Relaxed structures: Pm-3m CoGa(110) on F-43m AlAs(110)

2 cells of CoGa(110) on 1 of AlAs(110), with [1-10] along [1-10]; the film is strained by −0.1% and −0.1% in the plane and +0.2% along its normal. The learned potential PET-MAD placed the film on the substrate, for up to three pairs of terminations. DFT then relaxed up to 6 Å on each side of the interface, with the rest of the substrate held and the rest of the film rigid, and the same atoms of each slab alone.

The interface (9 Al, 9 As, 12 Co and 12 Ga atoms), relaxed in r2SCAN+rVV10:
42
Lattice="4.0073 0 0 0 5.6672 0 0 0 43.2" pbc="T T F"
As 2 4.08 7.355
Al 4.004 5.238 8.034
Al 2.004 2.849 9.477
As 4.007 1.425 9.59
As 2.005 4.222 11.553
Al 0.002 5.653 11.593
As 0 1.417 13.576
Al 2.004 2.834 13.576
Al 0 0 15.58
As 2.004 4.25 15.58
As 0 1.417 17.583
Al 2.004 2.834 17.583
As 2.017 4.251 19.589
Al 0.013 5.664 19.581
As 0.005 1.424 21.576
Al 2.002 2.819 21.578
Al 0.17 5.648 23.528
As 2.16 4.14 23.637
Co 1.594 0.003 25.564
Ga 3.679 1.501 25.622
Co 1.715 2.916 25.687
Ga 3.712 4.216 25.812
Ga 1.725 1.415 27.624
Co 3.726 0.025 27.715
Co 3.741 2.813 27.744
Ga 1.73 4.27 27.688
Co 1.733 0.011 29.678
Ga 3.735 1.419 29.715
Co 1.732 2.834 29.683
Ga 3.736 4.259 29.709
Co 3.739 0.005 31.689
Ga 1.735 1.423 31.712
Co 3.739 2.839 31.689
Ga 1.735 4.256 31.712
Co 1.732 0.004 33.67
Ga 3.736 1.423 33.704
Co 1.732 2.838 33.67
Ga 3.736 4.256 33.704
Co 3.733 0.005 35.593
Co 3.733 2.839 35.593
Ga 1.731 1.422 35.883
Ga 1.731 4.256 35.883

The strained slab of Pm-3m CoGa(110) alone (12 Co and 12 Ga atoms), relaxed in r2SCAN+rVV10:
24
Lattice="4.0073 0 0 0 5.6672 0 0 0 24" pbc="T T F"
Ga 3.757 1.419 6.824
Ga 3.757 4.253 6.818
Co 1.751 0.001 7.111
Co 1.751 2.836 7.111
Co 3.757 0.001 9.037
Ga 1.754 1.419 9.001
Co 3.757 2.834 9.037
Ga 1.754 4.252 9.001
Co 1.756 0.002 11.017
Ga 3.759 1.418 10.994
Co 1.755 2.835 11.018
Ga 3.76 4.252 10.994
Co 3.761 0.001 12.987
Ga 1.757 1.419 13.011
Co 3.761 2.835 12.987
Ga 1.757 4.252 13.011
Co 1.754 0 14.968
Ga 3.759 1.419 15.003
Co 1.754 2.834 14.968
Ga 3.759 4.252 15.003
Co 3.756 0.001 16.892
Co 3.756 2.835 16.892
Ga 1.754 1.418 17.182
Ga 1.754 4.252 17.182
